Relaxed surfaces of Li6Ta4Mn5H30 (I-4)

Miller indices refer to the conventional cell with roughly a = 9.8 Å, c = 6.2 Å. A slab's termination, or an adsorbate's site, needn't be the most stable one. Unless it was free, the lattice is the bulk crystal's, which may come from another functional.

A (211) slab (90 H, 18 Li, 15 Mn and 12 Ta atoms), relaxed in r2SCAN with the first 45 atoms held:
135
Lattice="7.5609 0 0 3.7538 10.9285 0 0 0 24.1359" pbc="T T F"
H 5.704 3.21 11.03
H 5.67 5.516 11.017
H 3.708 4.398 11.059
Li 0 0 11.221
H 5.508 1.146 11.239
H 1.992 3.415 11.217
Ta 7.562 4.331 11.199
H 1.894 5.434 11.197
H 7.478 6.449 11.236
Ta 3.79 6.532 11.19
H 5.754 7.47 11.211
H 9.344 7.711 11.153
H 3.787 8.578 11.248
Ta 7.513 8.778 11.24
H 5.69 9.7 11.183
H 7.324 10.913 11.241
H 1.931 1.201 11.264
Ta 3.764 2.216 11.256
H 7.551 2.291 11.324
H 9.315 9.846 11.275
Mn 5.047 4.358 11.902
Mn 8.803 6.56 12.113
Mn 4.842 0.027 12.188
Mn 1.335 2.364 12.2
Mn 5.114 8.564 12.161
H 6.351 4.383 12.848
H 4.467 3.228 12.887
H 4.396 5.453 12.881
H 2.601 6.614 12.943
Li 10.109 8.813 12.879
Li 2.372 0.019 12.969
Li 6.292 2.192 13.005
H 8.152 7.686 13.029
H 4.45 9.74 13.031
H 6.191 0.093 13.058
H 0.691 1.206 13.117
H 4.236 1.168 13.104
H 2.651 2.329 13.085
H 8.204 3.463 13.107
Li 2.611 4.433 13.096
H 8.23 5.467 13.119
Li 6.269 6.431 13.074
H 4.446 7.482 13.11
H 6.378 8.653 13.11
H 8.013 9.775 13.066
H 6.99 1.129 6.282
H 10.643 9.755 6.323
H 5.096 10.791 6.334
H 4.301 1.049 7.38
H 4.527 3.216 7.433
H 2.374 6.637 7.435
Mn 3.765 10.893 7.372
H 2.525 2.25 7.457
H 8.257 3.132 7.453
H 8.12 9.962 7.457
H 6.354 4.162 7.58
H 8.256 5.324 7.627
H 4.231 5.414 7.61
H 4.249 7.667 7.588
H 8.243 7.813 7.607
Li 6.262 6.604 7.708
H 6.269 8.851 7.679
Ta 2.549 0.001 7.815
Ta 6.32 2.136 7.766
Ta 10.027 8.733 7.826
Ta 2.486 4.36 7.89
H 6.165 0.071 8.124
H 0.8 1.091 8.185
H 4.262 9.715 8.34
Mn 3.794 2.172 8.429
Mn 7.66 4.138 8.549
Mn 3.564 6.561 8.541
Mn 7.602 8.936 8.592
H 5.167 1.971 9.325
Li 5.126 4.473 9.286
H 2.964 1.104 9.381
H 7.032 2.87 9.394
H 3.253 3.385 9.376
H 4.909 6.551 9.426
Li 8.626 6.567 9.381
Li 5.123 8.56 9.441
H 9.005 9.058 9.434
H 8.971 4.136 9.481
H 7 5.292 9.454
H 2.884 5.413 9.45
H 7.012 7.749 9.511
H 3.031 7.8 9.454
H 6.742 10.021 9.472
Li 5.058 0.046 9.612
Li 1.26 2.102 9.611
H 7.025 0.908 14.716
H 3.152 1.187 14.73
H 3.182 7.596 14.689
H 7.035 7.827 14.74
H 8.727 8.763 14.704
H 6.906 9.776 14.719
H 10.7 9.902 14.665
H 4.928 10.912 14.727
H 5.002 2.064 14.769
H 6.961 3.19 14.777
H 8.518 4.393 14.811
H 2.989 5.536 14.829
H 6.951 5.549 14.829
H 4.994 6.659 14.838
Ta 5.037 0.008 14.914
H 3.013 3.254 14.864
Ta 5.029 8.743 14.92
Ta 1.211 2.196 14.98
Ta 8.763 6.576 15.013
Li 5.008 4.381 15.145
Mn 10.067 8.748 15.536
Mn 2.51 0.01 15.567
Mn 6.344 1.991 15.631
Mn 2.268 4.395 15.692
Mn 6.348 6.763 15.672
H 1.926 1.176 16.548
H 9.507 7.593 16.544
H 3.804 8.775 16.517
H 9.38 9.839 16.526
H 7.571 10.925 16.538
H 5.648 0.925 16.618
H 7.63 1.998 16.613
Li 3.848 2.366 16.555
H 5.706 3.125 16.601
H 1.631 3.248 16.644
Li 7.27 4.366 16.591
Li 3.86 6.392 16.571
H 7.644 6.787 16.645
H 5.637 7.843 16.636
H 5.584 9.857 16.564
Li 3.759 10.871 16.634
H 3.55 4.394 16.683
H 9.181 5.533 16.653
H 5.726 5.64 16.663
Li 7.537 8.838 16.659

A (110) slab (60 H, 12 Li, 10 Mn and 8 Ta atoms), relaxed in r2SCAN with the first 34 atoms held:
90
Lattice="6.1951 0 0 3.0976 6.8972 0 0 0 28.6945" pbc="T T F"
Li 3.049 5.553 11.726
Mn 4.506 0.733 12.125
H 2.922 0.723 12.173
H 6.111 0.725 12.193
H 4.696 3.996 12.189
H 7.784 4.059 12.369
H 7.631 6.188 12.843
Li 6.244 2.622 13.003
Ta 3.144 2.751 12.975
H 4.782 6.152 12.982
H 4.511 1.366 13.602
H 1.662 1.504 13.638
H 3.181 4.743 13.622
Mn 4.787 4.675 13.615
H 6.371 4.723 13.624
Li 0 0 14.347
Li 3.098 0 14.347
H 4.733 3.257 14.323
H 1.635 3.64 14.372
Mn 1.69 2.222 15.08
H 3.273 2.174 15.07
H 6.279 2.154 15.072
H 4.759 5.393 15.057
H 7.608 5.532 15.093
H 1.684 0.745 15.713
Ta 6.241 4.146 15.719
Li 3.146 4.276 15.691
H 4.533 0.71 15.852
H 4.687 2.838 16.325
H 1.598 2.901 16.506
H 3.014 6.172 16.501
H 6.02 6.174 16.522
Mn 7.603 6.165 16.569
Li 6.147 1.344 16.969
H 4.693 3.716 7.557
H 8.32 4.797 7.662
Li 9.063 6.685 7.669
H 3.119 2.305 8.072
H 6.346 2.225 8.247
H 4.42 5.564 8.156
Mn 4.737 2.286 8.335
Li 6.354 4.308 8.575
H 4.699 0.72 8.743
Ta 3.28 4.109 8.943
H 1.436 0.716 8.966
H 1.644 2.875 9.417
H 6.131 6.111 9.581
H 2.929 6.178 9.668
Mn 4.519 6.159 9.686
H 4.653 2.777 9.777
Li 3.063 1.266 9.943
Ta 6.17 1.402 10.144
H 7.719 4.905 10.249
H 4.62 4.714 10.333
H 4.549 0.045 10.697
H 6.166 3.43 10.9
Mn 1.556 3.453 10.916
H 3.156 3.484 10.906
H 4.596 6.843 11.105
H 1.552 1.981 11.508
H 4.575 2.177 11.503
Ta 6.175 5.546 11.569
Ta 3.075 1.364 17.115
H 7.673 4.719 17.193
H 4.64 4.91 17.186
H 1.509 0.074 17.597
Mn 4.649 3.437 17.782
H 6.249 3.36 17.806
H 3.061 3.49 17.821
H 7.668 6.841 18.003
H 4.619 1.986 18.447
H 1.572 2.173 18.419
Li 6.125 5.525 18.534
Ta 3.035 5.519 18.565
H 7.612 4.174 18.921
Mn 1.459 0.718 19.039
H 6.06 0.679 19.09
H 3.061 0.755 19.174
H 4.763 4.011 19.276
H 4.556 6.137 19.698
Ta 6.356 2.756 19.779
H 7.82 6.183 19.969
Li 3.282 2.682 20.071
H 3.186 4.65 20.364
Mn 7.768 4.613 20.378
H 1.317 1.272 20.575
H 6.179 4.607 20.768
Li 5.996 6.574 20.909
H 5.08 2.301 21.011
H 1.583 3.178 21.139

A (101) slab (60 H, 12 Li, 10 Mn and 8 Ta atoms), relaxed in r2SCAN with the first 35 atoms held:
90
Lattice="7.5609 0 0 1.269 7.4536 0 0 0 26.3992" pbc="T T F"
H 5.56 0.993 11.234
H 5.6 6.776 11.446
H 2.055 6.775 11.486
H 1.153 2.899 11.551
Li 5.046 3.077 11.688
Mn 2.511 2.12 11.843
H 4.361 5.004 11.988
H 8.345 4.996 12.049
Ta 7.525 1.245 12.138
H 3.836 1.313 12.203
H 7.662 7.042 12.529
H 3.085 3.4 12.598
Li 3.92 6.979 12.625
H 6.919 3.176 12.68
Mn 1.45 6.228 12.844
H 5.644 1.374 13.16
H 1.86 1.57 13.186
H 2.721 5.334 13.159
Li 6.292 5.311 13.151
Li 1.142 3.677 13.594
H 4.964 3.455 13.714
H 2.032 7.411 13.72
H 5.596 7.388 13.763
Mn 6.268 2.557 14.012
H 7.606 1.739 14.218
Ta 3.752 1.892 14.241
H 8.291 5.677 14.171
H 4.356 5.631 14.337
H 3.111 3.969 14.519
Li 6.229 0.058 14.695
H 2.399 0.325 14.781
H 6.848 3.827 14.808
H 1.762 2.174 15.113
Mn 4.931 6.897 15.141
Ta 2.532 5.953 15.204
H 1.817 5.609 7.583
H 7.967 3.779 7.902
Li 8.409 7.239 8.144
Li 3.547 5.543 8.304
H 6.878 2.097 8.524
H 7.395 5.703 8.601
H 2.797 0.933 8.674
H 2.498 3.96 8.937
Mn 1.166 4.857 8.908
H 5.501 0.357 9.049
Li 1.347 2.304 9.217
Ta 6.446 4.024 9.197
H 5.505 6.148 9.164
H 4.89 2.406 9.469
H 1.775 6.1 9.668
H 4.349 4.339 9.79
Mn 6.179 1.552 9.894
H 7.512 0.683 10.131
Ta 3.833 0.673 10.159
H 8.092 4.148 10.191
H 3.625 6.526 10.288
H 3.17 2.688 10.501
Mn 4.897 5.618 10.564
Li 7.559 6.399 10.606
H 6.822 2.822 10.664
H 6.264 4.778 10.927
H 1.92 0.895 11.01
Ta 2.492 4.724 10.983
H 5.569 2.032 15.33
H 6.259 5.966 15.356
H 0.645 0.51 15.587
H 1.158 4.313 15.61
Mn 2.431 3.4 15.805
Li 4.964 4.165 15.873
H 4.371 0.601 15.978
H 8.109 6.184 16.119
H 3.742 2.537 16.165
Ta 7.572 2.496 16.358
H 4.414 6.332 16.543
H 7.136 4.621 16.602
H 3.089 4.61 16.654
H 6.219 0.882 16.774
Li 2.421 0.887 16.884
Mn 8.78 7.415 16.888
H 1.843 2.831 17.202
H 5.793 2.873 17.207
Ta 6.495 6.377 17.221
H 2.493 6.507 17.258
H 0.635 1.175 17.736
Mn 6.502 4.132 17.93
Li 1.439 4.865 17.92
H 5.133 5.007 17.881
H 7.781 3.195 18.253
H 8.096 6.918 18.287
H 7.063 5.328 18.885

A (112) slab (120 H, 24 Li, 20 Mn and 16 Ta atoms), relaxed in r2SCAN with the first 79 atoms held:
180
Lattice="7.5609 0 0 0 13.7945 0 0 0 28.4545" pbc="T T F"
H 3.094 13.049 11.798
Mn 3.988 7.63 11.897
H 3.691 4.059 11.962
Li 0.023 4.276 12.021
H 3.853 10.893 12.044
Ta 7.559 11.044 12.008
H 4.509 1.978 12.241
H 0.573 9.051 12.307
H 4.57 9.056 12.258
H 0.537 2.174 12.392
H 4.91 13.77 12.371
Li 1.269 0 12.528
Mn 5.049 3.449 12.528
Li 1.269 6.897 12.528
H 5.259 6.922 12.527
H 5.623 4.919 12.741
H 5.569 11.636 12.707
H 1.896 4.743 12.901
Mn 6.226 13.062 12.902
H 1.857 11.62 12.984
Ta 2.502 2.751 13.132
Li 2.475 9.519 13.123
H 6.206 9.798 13.101
H 6.869 0.71 13.221
H 6.375 2.838 13.167
H 3.325 0.723 13.259
H 3.268 7.622 13.334
H 6.894 7.643 13.505
H 0.01 12.429 13.512
Li 3.68 5.553 13.558
Ta 3.797 12.422 13.613
H 7.502 5.393 13.753
Mn 7.469 9.119 13.769
H 4.432 10.346 13.902
H 0.622 3.257 14.03
H 4.398 3.449 13.979
H 0.577 10.537 14.009
H 1.37 1.366 14.122
Li 5.189 1.344 14.235
Ta 5.07 8.269 14.185
H 5.649 6.174 14.303
H 1.235 8.402 14.335
Mn 1.245 4.675 14.369
H 5.63 13.069 14.395
H 2.053 13.085 14.454
H 1.825 6.152 14.624
Mn 2.719 0.733 14.722
Ta 6.29 4.146 14.833
H 2.422 10.956 14.788
Li 6.315 11.173 14.847
H 2.584 3.996 14.87
H 3.301 2.159 15.084
H 6.865 2.154 15.133
H 3.24 8.875 15.067
H 3.641 6.873 15.196
H 6.829 9.072 15.217
Li 0 0 15.354
H 3.99 0.025 15.353
Li 0 6.897 15.354
Mn 3.78 10.346 15.354
H 4.3 4.739 15.533
H 4.354 11.817 15.567
Mn 4.957 6.165 15.728
H 0.627 11.64 15.727
H 0.588 4.723 15.81
Li 1.206 2.622 15.948
H 4.937 2.901 15.927
H 5.6 7.607 16.047
Ta 1.233 9.648 15.958
H 5.105 9.735 15.993
H 2.055 7.62 16.084
H 1.999 0.725 16.16
H 5.625 0.745 16.331
H 6.302 5.532 16.337
Ta 2.528 5.525 16.438
Li 2.411 12.451 16.383
Mn 6.2 2.222 16.595
H 6.233 12.29 16.579
H 3.163 3.449 16.728
H 1.1 9.679 7.492
H 1.761 7.618 7.801
H 2.364 5.334 7.99
H 3.001 3.284 8.32
Mn 2.385 9.039 8.27
H 6.916 10.182 8.347
H 0.56 6.038 8.541
H 3.083 10.485 8.486
Mn 3.628 4.707 8.799
H 3.758 8.336 8.761
Ta 0.147 8.385 8.752
H 4.307 6.165 8.982
Li 1.195 11.049 9.143
H 4.979 4 9.318
Ta 1.388 4.176 9.294
H 6.188 6.844 9.316
H 5.037 10.988 9.253
H 1.822 2.094 9.462
H 5.641 8.867 9.464
Li 2.58 6.898 9.588
H 6.81 4.674 9.668
H 1.756 9.028 9.689
Mn 6.341 10.236 9.874
Mn 7.431 6.101 9.999
H 7.04 11.677 10.023
Li 2.276 0.01 10.105
H 5.302 0.984 10.095
H 3.183 11.729 10.073
Li 3.863 2.606 10.162
H 7.432 2.768 10.24
H 3.033 4.732 10.233
Ta 3.829 9.677 10.216
H 0.605 7.517 10.378
H 0.088 9.466 10.39
H 4.652 7.546 10.458
H 0.511 0.711 10.604
Li 5.104 12.408 10.632
H 1.232 5.486 10.665
Ta 5.069 5.519 10.676
Mn 1.17 2.148 10.945
H 1.221 12.331 10.929
H 5.73 3.412 11.083
H 1.804 3.627 11.116
H 1.859 10.224 11.169
H 2.664 8.275 11.278
H 5.696 10.327 11.306
Li 6.422 8.192 11.449
H 6.836 13.169 11.426
Ta 6.402 1.424 11.512
H 2.523 1.461 11.487
H 6.869 6.155 11.502
Mn 2.521 11.612 11.545
H 3.315 6.203 11.594
H 3.125 10.356 16.809
H 6.892 3.622 16.916
H 0.011 8.252 16.889
H 6.801 10.1 16.971
Ta 3.811 1.407 17.078
H 4.412 13.122 17.094
H 7.524 1.478 17.157
H 0.664 6.115 17.199
Li 3.763 8.293 17.217
Mn 7.505 11.499 17.202
H 4.412 6.186 17.251
Mn 1.329 7.543 17.441
H 0.537 13.021 17.44
Ta 4.999 11.168 17.532
H 1.137 4.132 17.559
Li 4.972 4.161 17.803
Li 6.49 6.913 17.774
H 1.299 10.927 17.809
H 1.869 1.97 17.873
H 1.945 8.974 17.859
H 2.344 13.743 17.989
H 5.629 2.191 18.084
Mn 2.453 3.431 18.088
H 2.589 6.847 18.165
H 3.157 4.853 18.378
H 3.089 11.581 18.369
Li 6.151 0.032 18.454
H 4.905 9.576 18.455
Mn 3.711 13.046 18.51
Ta 0.142 2.648 18.743
H 6.873 11.512 18.695
H 0.771 0.653 18.796
H 3.736 2.712 18.769
Li 0.312 9.478 18.839
H 4.342 0.691 18.905
H 0.525 7.496 18.92
Li 1.321 5.588 19.152
H 4.986 12.295 19.178
Ta 1.257 12.668 19.155
H 6.897 4.184 19.384
H 1.783 3.563 19.567
H 6.389 1.573 19.847
Li 2.686 1.41 20.022
H 3.054 13.03 19.994
H 7.075 13.083 20.107
Mn 0.183 0.769 20.259
H 0.801 2.224 20.637
H 1.438 13.736 20.897
